Relaxed structures: Pbca HfO2(001) on Fm-3m CaTe(100)

2 cells of HfO2(001) on 5 of CaTe(100), with [100] along [01-3]; the film is strained by +0.9% and −0.2% in the plane and −0.2% along its normal. The learned potential PET-MAD placed the film on the substrate, for up to three pairs of terminations. DFT then relaxed up to 6 Å on each side of the interface, with the rest of the substrate held and the rest of the film rigid, and the same atoms of each slab alone.

The interface (30 Ca, 56 Hf, 112 O and 30 Te atoms), relaxed in r2SCAN+rVV10:
228
Lattice="4.497 8.994 0 -8.994 4.497 0 0 0 50.4" pbc="T T F"
Te -8.991 4.496 7.283
Te -4.494 4.496 7.283
Te 0.003 4.496 7.283
Te -4.494 8.993 7.283
Te 0.003 8.993 7.283
Ca -2.244 2.248 7.448
Ca -6.741 6.745 7.448
Ca -2.244 6.745 7.448
Ca 2.253 6.745 7.448
Ca -2.244 11.242 7.448
Te -2.246 2.25 10.541
Ca -8.987 4.5 10.489
Ca -4.49 4.5 10.489
Ca 0.007 4.5 10.489
Te -6.743 6.747 10.541
Te -2.246 6.747 10.541
Te 2.251 6.747 10.541
Ca -4.49 8.997 10.489
Ca 0.007 8.997 10.489
Te -2.246 11.244 10.541
Te 0 0 13.694
Ca -2.248 2.248 13.694
Te -4.497 4.497 13.694
Te 0 4.497 13.694
Ca -6.745 6.745 13.694
Ca -2.248 6.745 13.694
Ca 2.248 6.745 13.694
Te -4.497 8.994 13.694
Te 0 8.994 13.694
Ca -2.248 11.242 13.694
Ca 0 0 16.874
Te -2.248 2.248 16.874
Ca -4.497 4.497 16.874
Ca 0 4.497 16.874
Te -6.745 6.745 16.874
Te -2.248 6.745 16.874
Te 2.248 6.745 16.874
Ca -4.497 8.994 16.874
Ca 0 8.994 16.874
Te -2.248 11.242 16.874
Ca -2.224 11.264 19.946
Ca -2.234 2.236 20.044
Te -4.455 4.564 20.028
Ca -6.769 6.732 20.047
Te 0.021 8.956 19.97
Te 0.007 0.019 20.087
Ca -2.201 6.737 20.067
Ca 2.266 6.744 20.082
Te -4.503 8.945 20.055
Te 0.018 4.479 20.181
Te -2.09 11.304 22.899
Ca -0.024 8.971 23.112
Te -2.319 2.129 23.199
Ca -4.341 4.513 23.183
Ca -4.493 9.092 23.186
Te 2.258 6.749 23.285
Te -2.226 6.824 23.531
Ca -4.466 13.411 23.452
Ca -0.091 4.454 23.557
Te -6.788 6.646 23.725
O 0.266 8.559 25.319
O -1.509 4.082 25.36
O -5.081 8.825 25.37
O -3.245 12.831 25.381
O -4.287 4.989 25.486
O 1.02 4.901 25.618
O 3.3 9.348 25.63
O -2.111 10.008 25.706
Hf -1.45 2.264 26.24
Hf 0.824 6.831 26.206
Hf -6.086 4.484 26.278
Hf -2.565 5.406 26.435
Hf -6.797 8.056 26.425
Hf -3.567 9.076 26.576
Hf -0.383 9.94 26.642
Hf -4.732 12.502 26.691
O 0.401 2.279 26.97
O -4.971 2.988 27.086
O 2.597 6.759 27.07
O -2.58 7.423 27.062
O -6.263 6.138 27.547
O -2.97 1.562 27.609
O -0.633 6.025 27.6
O -1.879 3.788 27.757
O -7.434 3.92 27.841
O 0.388 8.296 27.796
O -5.168 8.365 27.828
O -4.103 10.681 27.784
O -3.755 5.326 28.247
O 1.465 4.386 28.307
O -1.626 9.75 28.315
O 3.687 9.041 28.355
Hf -3.625 3.289 28.791
Hf -8.056 5.698 28.764
Hf -1.355 7.693 28.81
Hf -5.875 10.066 28.881
Hf -0.406 4.481 29.123
Hf -4.855 6.778 29.157
Hf 1.815 9.005 29.184
Hf -2.647 11.338 29.234
O -0.381 2.446 29.677
O -5.454 3.506 29.703
O 1.859 6.941 29.686
O -3.206 7.968 29.69
O -3.35 1.729 30.202
O -1.081 6.198 30.209
O -6.661 6.307 30.182
O -4.439 10.798 30.267
O -2.265 3.991 30.385
O -7.838 4.089 30.403
O -0.017 8.487 30.395
O -5.584 8.571 30.406
O 0.718 4.647 30.963
O -4.331 5.794 30.963
O 2.967 9.144 30.963
O -2.083 10.291 30.963
Hf -1.547 2.251 31.438
Hf -6.017 4.552 31.437
Hf 0.702 6.748 31.438
Hf -3.769 9.049 31.437
Hf -2.478 5.588 31.798
Hf -6.996 7.792 31.798
Hf -0.229 10.085 31.798
Hf -4.747 12.289 31.798
O 0.311 2.05 32.271
O -4.74 3.193 32.271
O 2.559 6.547 32.271
O -2.492 7.69 32.271
O -7.432 3.816 32.861
O -1.809 3.829 32.863
O -5.183 8.313 32.861
O 0.439 8.325 32.863
O -2.933 1.579 32.975
O -6.309 6.066 32.977
O -0.684 6.077 32.975
O -4.06 10.563 32.977
O 1.435 4.3 33.566
O -3.617 5.441 33.567
O 3.684 8.797 33.566
O -1.368 9.938 33.567
Hf -3.6 3.337 34.04
Hf -8.119 5.542 34.039
Hf -1.352 7.834 34.04
Hf -5.87 10.039 34.039
Hf -0.423 4.499 34.398
Hf -4.894 6.8 34.399
Hf 1.826 8.996 34.398
Hf -2.645 11.297 34.399
O -0.407 2.399 34.872
O -5.455 3.547 34.873
O 1.842 6.896 34.872
O -3.207 8.044 34.873
O -3.339 1.759 35.461
O -6.706 6.275 35.464
O -1.091 6.256 35.461
O -4.458 10.772 35.464
O -7.829 4.026 35.577
O -2.216 4.007 35.58
O -5.581 8.523 35.577
O 0.032 8.504 35.58
O 0.718 4.647 36.167
O -4.331 5.794 36.167
O 2.967 9.144 36.167
O -2.083 10.291 36.167
Hf -1.547 2.251 36.642
Hf -6.017 4.552 36.64
Hf 0.702 6.748 36.642
Hf -3.769 9.049 36.64
Hf -2.478 5.588 37.002
Hf -6.996 7.792 37.002
Hf -0.229 10.085 37.002
Hf -4.747 12.289 37.002
O 0.311 2.05 37.475
O -4.74 3.193 37.475
O 2.559 6.547 37.475
O -2.492 7.69 37.475
O -7.424 3.76 38.042
O -1.757 3.854 38.044
O -5.176 8.257 38.042
O 0.492 8.351 38.044
O -2.934 1.624 38.212
O -6.347 6.038 38.215
O -0.686 6.121 38.212
O -4.098 10.535 38.215
O 1.444 4.37 38.755
O -3.668 5.389 38.755
O 3.692 8.867 38.755
O -1.419 9.886 38.755
Hf -3.594 3.346 39.259
Hf -8.119 5.534 39.26
Hf -1.346 7.843 39.259
Hf -5.871 10.031 39.26
Hf -0.375 4.621 39.637
Hf -4.961 6.692 39.637
Hf 1.873 9.118 39.637
Hf -2.712 11.189 39.637
O -0.205 2.57 40.157
O -5.468 3.293 40.156
O 2.043 7.067 40.157
O -3.22 7.79 40.156
O -7.845 3.938 40.598
O -2.152 4.08 40.598
O -5.597 8.435 40.598
O 0.097 8.577 40.598
O -3.259 1.838 40.798
O -6.713 6.169 40.799
O -1.011 6.335 40.798
O -4.465 10.666 40.799
O 0.847 4.905 41.487
O -4.454 5.543 41.487
O 3.095 9.402 41.487
O -2.206 10.04 41.487
Hf -1.344 2.523 41.907
Hf -6.113 4.227 41.909
Hf 0.904 7.02 41.907
Hf -3.864 8.724 41.909
Hf -2.545 5.599 42.076
Hf -7.047 7.838 42.076
Hf -0.296 10.096 42.076
Hf -4.798 12.335 42.076
O 0.374 2.412 42.853
O -4.993 2.918 42.854
O 2.622 6.909 42.853
O -2.745 7.415 42.854
O -2 4.028 43.101
O -5.464 8.346 43.101
O 0.248 8.525 43.101
O -3.215 12.843 43.101

The strained slab of Pbca HfO2(001) alone (56 Hf and 112 O atoms), relaxed in r2SCAN+rVV10:
168
Lattice="4.497 8.994 0 -8.994 4.497 0 0 0 32" pbc="T T F"
O -2.038 3.789 7.124
O -7.54 4.027 7.124
O 0.211 8.286 7.124
O -5.291 8.525 7.124
O 0.957 4.911 7.392
O -4.391 5.455 7.392
O 3.206 9.408 7.392
O -2.143 9.952 7.392
Hf -1.466 2.238 8.151
Hf -5.955 4.501 8.15
Hf 0.783 6.734 8.151
Hf -3.706 8.998 8.15
Hf -2.666 5.316 8.309
Hf -6.889 8.111 8.309
Hf -0.417 9.812 8.309
Hf -4.641 12.608 8.309
O 0.448 2.287 8.736
O -4.846 2.94 8.737
O 2.697 6.784 8.736
O -2.598 7.437 8.737
O -0.752 5.996 9.436
O -6.285 6.172 9.435
O 1.497 10.493 9.436
O -4.036 10.669 9.435
O -1.86 3.751 9.622
O -7.402 3.909 9.621
O 0.389 8.247 9.622
O -5.153 8.406 9.622
O 1.46 4.543 10.069
O -3.796 5.274 10.07
O 3.708 9.04 10.07
O -1.548 9.771 10.07
Hf -3.633 3.218 10.59
Hf -8.04 5.647 10.59
Hf -1.385 7.715 10.59
Hf -5.791 10.144 10.59
Hf -0.414 4.493 10.957
Hf -4.881 6.804 10.957
Hf 1.834 8.99 10.957
Hf -2.632 11.301 10.957
O -0.353 2.445 11.461
O -5.454 3.483 11.462
O 1.896 6.942 11.461
O -3.205 7.98 11.462
O -3.331 1.715 12.008
O -1.082 6.212 12.008
O -6.656 6.309 12.007
O -4.408 10.806 12.007
O -2.259 3.983 12.181
O -7.827 4.091 12.179
O -0.011 8.48 12.181
O -5.578 8.588 12.179
O 0.729 4.647 12.744
O -4.32 5.794 12.744
O 2.978 9.144 12.744
O -2.072 10.291 12.744
Hf -1.536 2.251 13.219
Hf -6.006 4.552 13.218
Hf 0.713 6.748 13.219
Hf -3.758 9.049 13.218
Hf -2.467 5.587 13.58
Hf -6.985 7.791 13.579
Hf -0.218 10.084 13.58
Hf -4.736 12.288 13.579
O 0.322 2.05 14.052
O -4.729 3.193 14.052
O 2.57 6.546 14.052
O -2.481 7.69 14.052
O -7.421 3.815 14.642
O -1.798 3.828 14.644
O -5.172 8.312 14.642
O 0.45 8.325 14.644
O -2.922 1.579 14.756
O -6.298 6.065 14.758
O -0.673 6.076 14.756
O -4.049 10.562 14.758
O 1.446 4.3 15.347
O -3.606 5.441 15.348
O 3.695 8.796 15.347
O -1.357 9.938 15.348
Hf -3.589 3.337 15.821
Hf -8.108 5.541 15.82
Hf -1.341 7.834 15.821
Hf -5.859 10.038 15.82
Hf -0.412 4.499 16.18
Hf -4.883 6.799 16.18
Hf 1.837 8.996 16.18
Hf -2.634 11.296 16.18
O -0.396 2.399 16.654
O -5.444 3.546 16.654
O 1.853 6.896 16.654
O -3.196 8.043 16.654
O -3.328 1.759 17.243
O -6.695 6.275 17.245
O -1.08 6.256 17.243
O -4.447 10.772 17.245
O -7.818 4.026 17.358
O -2.205 4.007 17.361
O -5.57 8.523 17.358
O 0.043 8.504 17.361
O 0.729 4.647 17.948
O -4.32 5.794 17.948
O 2.978 9.144 17.948
O -2.072 10.291 17.948
Hf -1.536 2.251 18.423
Hf -6.006 4.552 18.422
Hf 0.713 6.748 18.423
Hf -3.758 9.049 18.422
Hf -2.467 5.587 18.783
Hf -6.985 7.791 18.783
Hf -0.218 10.084 18.783
Hf -4.736 12.288 18.783
O 0.322 2.05 19.256
O -4.729 3.193 19.256
O 2.57 6.546 19.256
O -2.481 7.69 19.256
O -7.413 3.759 19.824
O -1.746 3.854 19.825
O -5.165 8.256 19.824
O 0.503 8.351 19.825
O -2.923 1.624 19.993
O -6.336 6.038 19.996
O -0.675 6.121 19.993
O -4.087 10.535 19.996
O 1.455 4.37 20.536
O -3.657 5.389 20.536
O 3.703 8.867 20.536
O -1.408 9.886 20.536
Hf -3.583 3.345 21.041
Hf -8.108 5.534 21.041
Hf -1.335 7.843 21.041
Hf -5.86 10.031 21.041
Hf -0.364 4.62 21.418
Hf -4.95 6.691 21.418
Hf 1.884 9.117 21.418
Hf -2.701 11.188 21.418
O -0.194 2.57 21.938
O -5.457 3.293 21.937
O 2.054 7.067 21.938
O -3.209 7.79 21.937
O -7.834 3.938 22.379
O -2.141 4.08 22.379
O -5.586 8.434 22.379
O 0.108 8.577 22.379
O -3.248 1.838 22.579
O -6.702 6.169 22.58
O -1 6.335 22.579
O -4.454 10.666 22.58
O 0.858 4.905 23.268
O -4.443 5.543 23.268
O 3.106 9.402 23.268
O -2.195 10.04 23.268
Hf -1.333 2.522 23.688
Hf -6.102 4.226 23.69
Hf 0.915 7.019 23.688
Hf -3.853 8.723 23.69
Hf -2.534 5.598 23.857
Hf -7.036 7.838 23.857
Hf -0.285 10.095 23.857
Hf -4.787 12.335 23.857
O 0.385 2.412 24.634
O -4.982 2.918 24.635
O 2.633 6.909 24.634
O -2.734 7.415 24.635
O -1.989 4.028 24.882
O -5.453 8.346 24.883
O 0.259 8.525 24.882
O -3.204 12.843 24.883
